Relaxed structures: Fm-3m Ca(111) on P63/mmc Ru(0001)

4 cells of Ca(111) on 9 of Ru(0001), with [01-1] along [11-20]; the film is strained by +3.1% and +3.1% in the plane and −0.9% along its normal. The learned potential PET-MAD placed the film on the substrate, for up to three pairs of terminations. DFT then relaxed up to 6 Å on each side of the interface, with the rest of the substrate held and the rest of the film rigid, and the same atoms of each slab alone.

The interface (Ca16Ru54), relaxed in r2SCAN+rVV10:
70
Lattice="8.0975 0 0 -4.0488 7.0126 0 0 0 35.84" pbc="T T F"
Ru 0.001 1.557 6.611
Ru 2.7 1.557 6.611
Ru 5.399 1.557 6.611
Ru -1.349 3.895 6.611
Ru 1.35 3.895 6.611
Ru 4.05 3.895 6.611
Ru -2.698 6.232 6.611
Ru 0.001 6.232 6.611
Ru 2.7 6.232 6.611
Ru 1.35 0.779 8.664
Ru 4.049 0.779 8.664
Ru 6.748 0.779 8.664
Ru 0 3.117 8.664
Ru 2.699 3.117 8.664
Ru 5.399 3.117 8.664
Ru -1.349 5.455 8.664
Ru 1.35 5.455 8.664
Ru 4.049 5.455 8.664
Ru -0.001 1.557 10.815
Ru 2.699 1.557 10.815
Ru 5.398 1.557 10.815
Ru -1.35 3.895 10.815
Ru 1.349 3.895 10.815
Ru 4.048 3.895 10.815
Ru -2.7 6.232 10.815
Ru -0.001 6.232 10.815
Ru 2.699 6.232 10.815
Ru 1.366 0.762 12.979
Ru 4.072 0.757 12.972
Ru 6.778 0.76 12.978
Ru 0.024 3.101 12.981
Ru 2.719 3.104 12.971
Ru 5.427 3.105 12.972
Ru -1.328 5.44 12.984
Ru 1.374 5.439 12.981
Ru 4.071 5.447 12.978
Ru 2.689 1.541 15.057
Ru 5.417 1.545 15.053
Ru 0.005 1.553 15.107
Ru -1.329 3.899 15.101
Ru 1.344 3.897 15.102
Ru 4.056 3.91 15.055
Ru -2.698 6.232 15.108
Ru 0.006 6.212 15.104
Ru 2.704 6.23 15.106
Ru 4.057 0.809 17.1
Ru 2.747 3.089 17.095
Ru 5.376 3.094 17.095
Ru 1.393 0.79 17.17
Ru 6.711 0.799 17.169
Ru 0.012 3.094 17.201
Ru -1.343 5.447 17.196
Ru 4.06 5.407 17.166
Ru 1.377 5.451 17.201
Ca -1.973 3.505 19.735
Ca 1.986 3.49 19.728
Ca -0.004 6.911 19.733
Ca 4.037 6.987 19.702
Ca 2.034 1.124 23.035
Ca 6.083 1.126 23.034
Ca 0.014 4.629 23.047
Ca 4.06 4.634 23.035
Ca 0.031 2.281 26.187
Ca 4.079 2.281 26.187
Ca -1.994 5.787 26.187
Ca 2.055 5.787 26.187
Ca 2.045 3.452 29.291
Ca 6.094 3.452 29.291
Ca 0.021 6.958 29.291
Ca 4.07 6.958 29.291

The strained slab of Fm-3m Ca(111) alone (Ca16), relaxed in r2SCAN+rVV10:
16
Lattice="8.0975 0 0 -4.0488 7.0126 0 0 0 22.4" pbc="T T F"
Ca 2.022 3.474 6.526
Ca 6.07 3.475 6.525
Ca -0.004 6.979 6.524
Ca 4.044 6.981 6.525
Ca 2.025 1.125 9.61
Ca 6.073 1.126 9.61
Ca 0.003 4.631 9.609
Ca 4.049 4.632 9.608
Ca -0.001 2.289 12.771
Ca 4.047 2.289 12.771
Ca -2.026 5.795 12.771
Ca 2.023 5.795 12.771
Ca 2.013 3.46 15.876
Ca 6.062 3.46 15.876
Ca -0.011 6.966 15.876
Ca 4.038 6.966 15.876
